Relaxed surfaces of Os2PdPtHf2Zr2Sb4 (C2)

Miller indices refer to the conventional cell with roughly a = 9.0 Å, b = 12.7 Å, c = 6.3 Å, beta = 135.0°. A slab's termination, or an adsorbate's site, needn't be the most stable one. Unless it was free, the lattice is the bulk crystal's, which may come from another functional.

A (12-1) slab (10 Hf, 10 Os, 5 Pd, 5 Pt, 20 Sb and 10 Zr atoms), relaxed in r2SCAN with the first 12 atoms held:
60
Lattice="6.3435 0 0 0.0071 17.9204 0 0 0 24.0263" pbc="T T F"
Hf 4.773 0.005 12.021
Pt 3.172 2.223 12.035
Sb 1.578 4.519 12.046
Zr 4.756 4.482 12.034
Os 3.174 6.724 12.015
Sb 1.644 8.958 12.037
Hf 4.744 8.958 12.014
Os 3.175 11.193 12.026
Sb 1.599 13.413 11.98
Zr 4.765 13.425 12.017
Pd 3.177 15.69 12.009
Sb 1.536 17.902 12.021
Sb 1.495 4.49 7.323
Sb 1.473 8.901 7.329
Sb 1.518 0.009 7.418
Sb 1.485 13.441 7.409
Zr 4.759 0.051 7.61
Hf 4.69 4.478 7.63
Zr 4.698 8.848 7.606
Pd 3.18 11.189 7.639
Os 3.186 2.261 7.731
Os 3.197 6.71 7.711
Hf 4.807 13.44 7.664
Pt 3.216 15.655 7.707
Zr 1.65 2.228 9.715
Hf 1.652 6.72 9.734
Zr 1.586 11.198 9.746
Hf 1.569 15.69 9.733
Sb 4.823 2.224 9.78
Pd 0.005 4.496 9.781
Sb 4.743 6.684 9.829
Pt 6.318 8.935 9.793
Sb 4.762 11.21 9.817
Os 6.279 13.433 9.773
Sb 4.847 15.696 9.823
Os 6.312 17.899 9.788
Sb 4.795 6.729 14.18
Sb 4.746 11.188 14.219
Sb 4.811 15.7 14.24
Os 6.3 0.016 14.254
Hf 1.572 2.231 14.307
Sb 4.833 2.23 14.277
Os 6.279 4.493 14.266
Zr 1.595 6.71 14.29
Pd 6.331 8.979 14.252
Hf 1.66 11.214 14.312
Pt 0.005 13.412 14.261
Zr 1.643 15.676 14.334
Os 3.194 11.196 16.334
Os 3.198 15.644 16.306
Pd 3.185 2.277 16.38
Hf 4.807 4.538 16.38
Pt 3.225 6.745 16.36
Hf 4.708 13.421 16.407
Zr 4.776 17.837 16.42
Zr 4.71 9.04 16.457
Sb 1.489 4.499 16.632
Sb 1.53 17.906 16.609
Sb 1.487 9.002 16.71
Sb 1.514 13.421 16.734

A (100) slab (8 Hf, 8 Os, 4 Pd, 4 Pt, 16 Sb and 8 Zr atoms), relaxed in r2SCAN:
48
Lattice="6.3396 0 0 0 12.6642 0 0 0 27.6929" pbc="T T F"
Sb 1.568 1.615 7.45
Sb 4.925 4.921 7.457
Zr 4.728 1.98 7.596
Hf 1.677 4.549 7.671
Pd 3.266 0.119 9.13
Os 6.32 3.167 9.184
Os 3.124 6.131 9.186
Pt 0.012 9.523 9.313
Sb 4.673 7.873 10.554
Sb 1.69 11.121 10.625
Zr 1.605 1.548 10.667
Sb 4.849 1.545 10.72
Sb 1.531 4.738 10.719
Hf 4.679 4.741 10.652
Zr 1.609 7.9 10.672
Hf 4.796 11.053 10.717
Pt 3.166 3.142 12.294
Pd 6.32 6.311 12.27
Os 3.183 9.482 12.252
Os 0.028 12.621 12.264
Sb 1.629 7.876 13.821
Zr 4.733 7.892 13.813
Hf 1.601 11.044 13.792
Sb 4.756 11.069 13.793
Sb 1.55 1.544 13.872
Zr 4.785 1.56 13.88
Hf 1.578 4.712 13.901
Sb 4.762 4.737 13.9
Os 6.335 3.15 15.441
Os 3.151 6.289 15.429
Pt 0.013 9.474 15.399
Pd 3.199 12.643 15.423
Zr 1.57 1.568 17.02
Hf 4.722 4.721 16.976
Zr 1.574 7.88 17.026
Sb 4.669 7.877 16.972
Sb 1.647 11.07 16.973
Hf 4.839 11.073 17.041
Sb 4.845 1.541 17.139
Sb 1.488 4.789 17.068
Pt 3.167 3.191 18.38
Os 3.198 9.499 18.509
Os 0.054 12.463 18.507
Pd 6.252 6.451 18.562
Hf 1.502 10.881 20.022
Zr 4.791 8.312 20.097
Sb 1.611 7.947 20.243
Sb 4.593 11.253 20.236

A (001) slab (6 Hf, 6 Os, 3 Pd, 3 Pt, 12 Sb and 6 Zr atoms), relaxed in r2SCAN with the first 12 atoms held:
36
Lattice="7.7583 0 0 -2.5778 7.3176 0 0 0 26.2877" pbc="T T F"
Hf 6.469 0.928 12.027
Sb 3.898 2.786 11.985
Os -1.281 3.658 12.012
Hf 1.292 4.574 11.997
Sb -1.315 6.381 12.039
Pt 1.32 7.31 12.012
Sb -0.003 2.717 14.208
Zr 5.191 4.584 14.248
Os -0.004 0.009 14.255
Zr 2.589 0.907 14.261
Pd 2.579 3.674 14.255
Sb 2.624 6.427 14.302
Sb 3.736 2.819 7.339
Sb -1.38 6.505 7.322
Hf 6.372 0.927 7.628
Hf 1.299 4.627 7.644
Os 3.934 0.015 7.698
Pt 6.468 3.641 7.661
Zr 2.653 0.918 9.695
Zr 5.181 4.543 9.728
Pd 7.738 0.021 9.781
Sb 0.058 2.743 9.837
Os 2.551 3.698 9.785
Sb 2.623 6.362 9.776
Os 3.858 0.029 16.487
Hf 6.475 0.901 16.53
Sb 3.9 2.702 16.458
Pt -1.281 3.664 16.486
Sb -1.251 6.429 16.472
Hf 1.339 4.587 16.559
Os 2.654 3.671 18.539
Pd 7.721 0.029 18.613
Zr 2.62 0.976 18.635
Zr 5.079 4.566 18.65
Sb -0.063 2.849 18.932
Sb 2.475 6.456 18.896

A (20-1) slab (6 Hf, 6 Os, 3 Pd, 3 Pt, 12 Sb and 6 Zr atoms), relaxed in r2SCAN with the first 12 atoms held:
36
Lattice="7.7598 0 0 -2.5744 7.3203 0 0 0 26.2779" pbc="T T F"
Sb 6.504 0.946 11.983
Zr 3.892 2.746 12.025
Os -1.282 3.655 12.014
Sb 1.282 4.529 12.046
Zr -1.283 6.396 12.004
Pt 1.321 7.308 12.014
Hf 0.007 2.758 14.248
Sb 5.154 4.558 14.216
Pd 7.744 0.008 14.256
Sb 2.593 0.941 14.295
Os 2.584 3.663 14.256
Hf 2.583 6.394 14.263
Sb 1.42 4.535 7.336
Sb 6.573 0.799 7.356
Zr 3.931 2.639 7.605
Zr -1.229 6.424 7.634
Os 3.886 0.053 7.725
Pt -1.27 3.628 7.694
Hf -0.022 2.734 9.746
Hf 2.589 6.46 9.714
Sb 2.536 0.932 9.787
Pd 2.59 3.665 9.778
Sb 5.154 4.619 9.822
Os -2.544 7.303 9.783
Sb 6.418 0.9 16.464
Zr 3.856 2.741 16.546
Pt -1.26 3.637 16.481
Sb 1.314 4.616 16.458
Os 1.349 7.294 16.481
Zr -1.3 6.446 16.572
Os 7.727 0.055 18.563
Hf 0.017 2.654 18.623
Pd 2.586 3.648 18.645
Hf 2.632 6.448 18.62
Sb 2.68 0.812 18.907
Sb 5.299 4.519 18.939

A (120) slab (10 Hf, 10 Os, 5 Pd, 5 Pt, 20 Sb and 10 Zr atoms), relaxed in r2SCAN with the first 12 atoms held:
60
Lattice="6.3396 0 0 -0.0071 17.926 0 0 0 24.0417" pbc="T T F"
Hf 1.591 2.217 12.021
Pd 0 4.461 12
Zr 1.596 6.72 12.015
Sb 4.707 6.7 12.011
Pt -0.002 8.969 12.027
Hf 1.577 11.203 11.998
Sb 4.741 11.243 11.981
Os -0.004 13.43 12.007
Zr 1.568 15.679 12.019
Sb 4.797 15.675 11.999
Os -0.005 17.923 12.018
Sb 4.767 2.201 12.06
Sb 4.683 2.236 7.312
Sb 4.634 15.719 7.302
Sb 4.668 6.678 7.409
Sb 4.692 11.234 7.424
Zr 1.532 2.227 7.588
Hf 1.58 6.636 7.644
Pd 0.026 8.951 7.635
Zr 1.646 11.263 7.627
Hf 1.53 15.758 7.619
Os 0.013 4.453 7.724
Pt 0.032 13.517 7.69
Os 0.011 17.915 7.702
Zr 4.833 0.009 9.714
Hf 4.789 4.482 9.706
Zr 4.746 8.943 9.721
Pt 3.17 2.241 9.794
Sb 1.62 4.491 9.786
Os 3.124 6.72 9.779
Sb 1.654 8.953 9.76
Os 3.099 11.222 9.761
Hf 4.754 13.432 9.752
Pd 3.15 15.677 9.763
Sb 1.578 17.924 9.812
Sb 1.613 13.434 9.862
Sb 1.583 0.019 14.208
Sb 1.67 4.482 14.209
Os 3.134 6.707 14.246
Pd 3.172 11.185 14.236
Sb 1.58 13.391 14.208
Os 3.103 2.215 14.264
Zr 4.745 4.492 14.306
Sb 1.642 8.944 14.263
Hf 4.807 8.935 14.313
Zr 4.824 13.437 14.312
Pt 3.139 15.681 14.261
Hf 4.741 17.916 14.281
Pt 0.063 4.492 16.345
Os 0.009 8.963 16.307
Os 0.022 13.43 16.321
Zr 1.658 2.23 16.404
Hf 1.582 6.766 16.397
Zr 1.517 11.19 16.446
Hf 1.529 15.577 16.39
Pd -0.006 17.855 16.378
Sb 4.701 2.217 16.6
Sb 4.675 6.744 16.628
Sb 4.672 11.184 16.7
Sb 4.63 15.626 16.727

A (021) slab (6 Hf, 6 Os, 3 Pd, 3 Pt, 12 Sb and 6 Zr atoms), relaxed in r2SCAN with the first 12 atoms held:
36
Lattice="7.7598 0 0 -0.0032 8.9658 0 0 0 24.1917" pbc="T T F"
Sb 1.318 2.213 11.16
Sb 5.167 4.525 11.164
Sb 1.262 6.759 11.237
Sb 5.134 8.93 11.208
Os 2.567 0.004 12.102
Pt 6.47 2.245 12.119
Pd 2.558 4.487 12.097
Os 6.458 6.728 12.111
Zr 3.866 2.235 13.031
Hf 7.731 4.495 13.032
Zr 3.872 6.739 13.02
Hf 7.747 8.962 13.007
Sb 0.02 0.037 7.66
Sb 3.843 2.295 7.712
Sb 7.729 4.436 7.697
Sb 3.879 6.678 7.655
Pd 5.15 0.008 8.471
Os 1.28 2.253 8.468
Os 5.153 4.478 8.471
Pt 1.3 6.711 8.513
Hf 2.579 0.012 9.341
Hf 2.572 4.476 9.348
Zr 6.455 6.72 9.34
Zr 6.452 2.245 9.353
Sb 2.541 0.033 14.841
Sb 6.467 6.716 14.83
Sb 6.457 2.264 14.916
Sb 2.565 4.463 14.875
Os 3.868 2.23 15.73
Os 7.753 4.504 15.728
Pd 7.716 8.965 15.796
Pt 3.86 6.741 15.853
Hf 5.112 0.032 16.569
Zr 1.309 2.295 16.621
Hf 5.175 4.471 16.568
Zr 1.256 6.687 16.602

A (110) slab (4 Hf, 4 Os, 2 Pd, 2 Pt, 8 Sb and 4 Zr atoms), relaxed in r2SCAN with the first 9 atoms held:
24
Lattice="6.3396 0 0 3.168 7.082 0 0 0 25.6452" pbc="T T F"
Hf 4.749 4.959 11.036
Sb 7.912 4.991 11.008
Pt 3.17 2.849 11.771
Sb 1.539 0.691 12.473
Zr 4.768 0.711 12.471
Pd 6.34 5.646 13.172
Hf 1.591 3.524 13.901
Sb 4.767 3.521 13.943
Os 6.341 1.417 14.601
Pd 3.037 1.221 7.647
Sb 4.518 6.226 8.073
Hf 7.856 6.387 8.369
Os 6.287 4.342 9.088
Sb 4.754 2.171 9.509
Zr 1.509 2.106 9.649
Os 6.271 0.02 10.373
Zr 4.76 6.377 15.337
Sb 8.027 6.381 15.253
Os 3.121 4.232 15.972
Hf 4.824 2.189 16.723
Sb 1.602 2.075 16.76
Pt 6.462 7.036 17.298
Zr 7.925 4.789 17.953
Sb 4.719 4.897 18.179

A (11-1) slab (8 Hf, 8 Os, 4 Pd, 4 Pt, 16 Sb and 8 Zr atoms), relaxed in r2SCAN with the first 14 atoms held:
48
Lattice="7.7583 0 0 -2.5745 11.5797 0 0 0 26.3379" pbc="T T F"
Os 6.465 4.054 11.763
Os 1.298 9.844 11.763
Sb 1.286 4.626 12.421
Sb 3.878 10.416 12.421
Zr -0.008 1.737 12.46
Zr 2.584 7.527 12.46
Pd 2.605 2.307 13.169
Pd 5.197 8.097 13.169
Sb 5.187 2.949 13.88
Hf 6.473 5.769 13.888
Sb 0.02 8.739 13.88
Hf 1.307 11.559 13.888
Pt 6.452 0.583 14.603
Pt 1.286 6.372 14.603
Pd 2.884 9.173 7.706
Sb 2.577 4.101 8.147
Sb 5.413 10.014 8.081
Hf 3.818 6.846 8.381
Hf 1.175 1.294 8.45
Pt 3.774 1.716 9.079
Pt -1.387 7.473 9.056
Sb 6.427 2.336 9.59
Zr 0.028 5.116 9.611
Sb 1.241 8.097 9.585
Zr 2.641 10.976 9.657
Os 0.037 0.045 10.384
Os 2.607 5.828 10.383
Hf 3.894 3.482 11.033
Hf -1.278 9.266 11.018
Sb 2.568 0.477 11.112
Sb 5.159 6.274 11.114
Sb 1.297 1.113 15.293
Sb 3.872 6.902 15.308
Zr 2.596 4.004 15.368
Zr 5.176 9.795 15.379
Os 5.229 4.677 15.976
Os 0.071 10.442 15.971
Hf 6.484 2.394 16.674
Hf 1.223 8.117 16.747
Sb 2.617 10.925 16.833
Sb 0.048 5.218 16.855
Os 1.376 2.851 17.263
Os 3.944 8.619 17.264
Zr 2.582 0.593 17.993
Zr 5.361 6.452 17.966
Sb -1.225 9.346 18.217
Sb 3.886 3.723 18.263
Pd 5.112 1.341 18.646

A (22-1) slab (6 Hf, 6 Os, 3 Pd, 3 Pt, 12 Sb and 6 Zr atoms), relaxed in r2SCAN with the first 12 atoms held:
36
Lattice="7.7583 0 0 0.0032 8.9708 0 0 0 24.1884" pbc="T T F"
Hf 3.877 2.256 11.159
Zr 7.755 4.491 11.18
Hf 3.87 6.712 11.171
Zr 0.011 8.963 11.163
Pt 1.306 2.241 12.094
Os 5.163 4.484 12.078
Os 1.297 6.726 12.087
Pd 5.157 8.969 12.073
Sb 6.429 2.267 13.023
Sb 2.61 4.53 12.978
Sb 6.476 6.699 12.959
Sb 2.575 8.921 13.03
Zr 2.567 0.017 7.589
Hf 6.427 2.193 7.604
Zr 2.635 4.458 7.592
Hf 6.48 6.771 7.621
Pd 7.753 4.492 8.369
Pt 3.907 6.717 8.365
Os 3.876 2.261 8.464
Os 7.739 8.957 8.461
Sb 5.165 0.031 9.323
Sb 1.287 2.229 9.268
Sb 1.285 6.735 9.345
Sb 5.188 4.45 9.366
Zr 5.177 0.004 14.838
Hf 1.291 2.232 14.836
Hf 1.29 6.736 14.847
Zr 5.168 4.473 14.853
Os 2.581 0.004 15.72
Os 6.476 2.231 15.718
Pd 2.567 4.474 15.711
Pt 6.48 6.739 15.682
Sb 0.026 0.05 16.49
Sb 3.891 2.19 16.479
Sb 7.74 4.438 16.532
Sb 3.857 6.766 16.527

A (010) slab (4 Hf, 4 Os, 2 Pd, 2 Pt, 8 Sb and 4 Zr atoms), relaxed in r2SCAN with the first 12 atoms held:
24
Lattice="6.3396 0 0 -0.0036 6.3435 0 0 0 26.0841" pbc="T T F"
Sb 1.573 1.642 10.689
Hf 4.749 1.602 10.672
Hf 1.587 4.742 10.672
Sb 4.763 4.702 10.689
Pd 0 0 12.243
Os 3.168 3.172 12.252
Zr 1.596 1.589 13.849
Sb 4.707 1.577 13.832
Sb 1.629 4.766 13.832
Zr 4.74 4.755 13.849
Os 3.17 0 15.434
Pt -0.002 3.172 15.446
Sb 4.666 1.703 7.391
Sb 1.67 4.641 7.391
Zr 1.335 1.416 7.627
Zr 5.001 4.928 7.627
Pt 3.17 0 9.133
Os -0.002 3.172 9.125
Hf 4.818 1.508 16.984
Hf 1.518 4.836 16.984
Sb 1.638 1.566 17.086
Sb 4.698 4.777 17.086
Os 0 0 18.337
Pd 3.168 3.172 18.439

A (13-1) slab (6 Hf, 6 Os, 3 Pd, 3 Pt, 12 Sb and 6 Zr atoms), relaxed in r2SCAN with the first 15 atoms held:
36
Lattice="6.3435 0 0 -3.1664 11.4247 0 0 0 25.0834" pbc="T T F"
Os 3.17 0.876 10.556
Sb -1.592 10.145 11.019
Zr 1.586 10.106 11.014
Pt 0.002 7.892 11.458
Hf 1.603 5.713 11.879
Sb 4.703 5.691 11.884
Pd 0 3.519 12.305
Sb 4.766 1.28 12.724
Zr 1.588 1.3 12.757
Os 3.175 10.537 13.204
Hf -1.599 8.343 13.63
Sb 1.644 8.348 13.653
Os 3.174 6.153 14.07
Sb 1.578 3.997 14.532
Zr 4.756 3.958 14.527
Sb 4.708 4.817 7.443
Zr 1.581 4.911 7.692
Pt 0.122 2.64 8.11
Sb 4.735 0.41 8.252
Hf 1.709 0.466 8.438
Pd 3.28 9.688 8.879
Sb 1.627 7.507 9.148
Zr -1.506 7.335 9.195
Os 3.147 5.268 9.719
Hf 4.763 3.047 10.089
Sb 1.694 3.075 10.206
Pt 3.118 1.74 14.941
Sb -1.611 10.883 15.434
Hf 1.633 11.072 15.387
Pd 0.014 8.745 15.734
Zr 1.593 6.497 16.22
Sb -1.674 6.599 16.402
Os -0.053 4.347 16.524
Hf 1.386 2.142 16.983
Sb 4.609 2.302 17.342
Os 6.24 0.183 17.379

A (130) slab (6 Hf, 6 Os, 3 Pd, 3 Pt, 12 Sb and 6 Zr atoms), relaxed in r2SCAN with the first 15 atoms held:
36
Lattice="6.3396 0 0 3.1644 11.4296 0 0 0 25.1112" pbc="T T F"
Os 6.336 5.276 10.582
Sb 4.797 7.479 11.014
Zr 7.908 7.479 11.035
Os 6.334 9.679 11.474
Sb 1.595 0.403 11.947
Hf 4.759 0.427 11.912
Pd 3.168 2.631 12.332
Sb 1.535 4.824 12.781
Zr 4.764 4.843 12.789
Pt 3.166 7.046 13.242
Sb 7.909 9.285 13.643
Hf 4.745 9.243 13.651
Os 3.164 11.425 14.097
Zr 1.572 2.198 14.549
Sb 4.801 2.198 14.529
Sb 1.437 1.353 7.402
Zr 4.544 1.246 7.726
Os 3.252 3.427 8.142
Sb 7.887 5.705 8.274
Hf 4.806 5.632 8.471
Pd 3.241 7.889 8.922
Sb 7.924 10.058 9.219
Zr 4.88 10.208 9.258
Pt 6.335 0.877 9.784
Hf 1.631 3.103 10.091
Sb 4.813 3.115 10.2
Os 6.288 4.391 14.954
Hf 7.978 6.484 15.436
Sb 4.827 6.644 15.486
Pd 6.391 8.833 15.773
Zr 8.034 11.029 16.245
Sb 4.709 10.965 16.42
Pt 3.208 1.781 16.601
Hf 4.666 4.028 17.037
Sb 1.456 3.893 17.279
Os 3.123 5.974 17.401

A (10-1) slab (16 Hf, 16 Os, 8 Pd, 8 Pt, 32 Sb and 16 Zr atoms), relaxed in r2SCAN:
96
Lattice="6.3435 0 0 0 25.3284 0 0 0 27.6791" pbc="T T F"
Pd 3.247 0.163 7.605
Pt 6.269 22.048 7.721
Os 6.28 3.448 7.85
Os 3.265 18.706 7.839
Sb 1.537 1.649 8.891
Sb 5.008 17.092 8.946
Sb 1.652 20.478 8.891
Sb 4.725 23.784 8.913
Sb 4.536 5.072 8.951
Zr 1.578 23.744 8.996
Hf 4.825 1.758 9.094
Zr 1.448 4.842 9.127
Sb 1.544 8.028 9.094
Sb 4.763 11.081 9.107
Sb 1.622 14.123 9.061
Zr 1.761 17.297 9.115
Hf 4.691 20.423 9.085
Hf 4.711 8.123 9.28
Zr 1.6 11.076 9.27
Hf 4.793 14.054 9.273
Os 0.002 0.042 10.561
Pd 0.072 18.921 10.633
Os 3.164 22.13 10.56
Pt 3.109 3.229 10.65
Pd 6.263 6.46 10.776
Os 3.18 9.531 10.832
Os 0.014 12.633 10.816
Pt 3.261 15.687 10.78
Hf 1.542 1.616 12.114
Sb 4.729 20.54 12.146
Hf 1.631 20.554 12.108
Zr 4.762 23.737 12.059
Sb 1.596 23.759 12.068
Sb 4.79 1.595 12.177
Zr 4.818 17.363 12.246
Sb 1.529 4.806 12.318
Zr 4.702 4.784 12.254
Hf 1.608 14.224 12.335
Sb 1.632 17.378 12.308
Hf 1.575 7.943 12.35
Sb 4.672 7.932 12.406
Sb 1.599 11.091 12.388
Zr 4.771 11.076 12.367
Sb 4.862 14.2 12.42
Pd 3.16 0.016 13.698
Pt 0.019 22.137 13.693
Os 6.3 3.161 13.789
Os 3.225 19 13.782
Os 3.129 6.335 13.897
Os 0.054 15.825 13.89
Pt 6.336 9.473 13.986
Pd 3.195 12.68 13.981
Sb 1.493 1.536 15.259
Hf 4.746 1.56 15.344
Sb 1.683 20.596 15.273
Hf 4.779 20.607 15.329
Zr 1.583 23.74 15.312
Sb 4.755 23.755 15.291
Zr 1.537 4.699 15.433
Sb 4.722 4.714 15.371
Zr 1.653 17.449 15.426
Sb 4.825 17.47 15.361
Sb 1.625 7.876 15.533
Sb 1.564 14.259 15.502
Hf 4.723 7.89 15.572
Zr 1.592 11.073 15.62
Sb 4.759 11.094 15.611
Hf 4.812 14.28 15.565
Os 3.174 22.195 16.847
Pt 3.093 3.023 16.899
Pd 0.091 19.124 16.904
Os 6.34 25.297 16.863
Pd 6.282 6.257 17.046
Pt 3.245 15.893 17.029
Os 3.191 9.465 17.119
Os 0.009 12.706 17.119
Hf 1.561 1.39 18.406
Hf 1.643 20.787 18.399
Zr 4.754 23.74 18.409
Sb 4.732 1.459 18.618
Zr 4.593 4.633 18.564
Hf 1.663 7.759 18.595
Hf 1.529 14.422 18.585
Zr 4.906 17.506 18.552
Sb 4.81 20.692 18.585
Sb 1.591 23.746 18.572
Sb 1.346 4.427 18.733
Zr 4.777 11.08 18.683
Sb 1.818 17.736 18.728
Sb 4.703 7.814 18.788
Sb 1.63 11.12 18.766
Sb 4.818 14.314 18.788
Os 3.089 6.042 19.84
Os 0.074 16.112 19.829
Pt 0.085 9.383 19.958
Pd 3.107 12.827 20.074
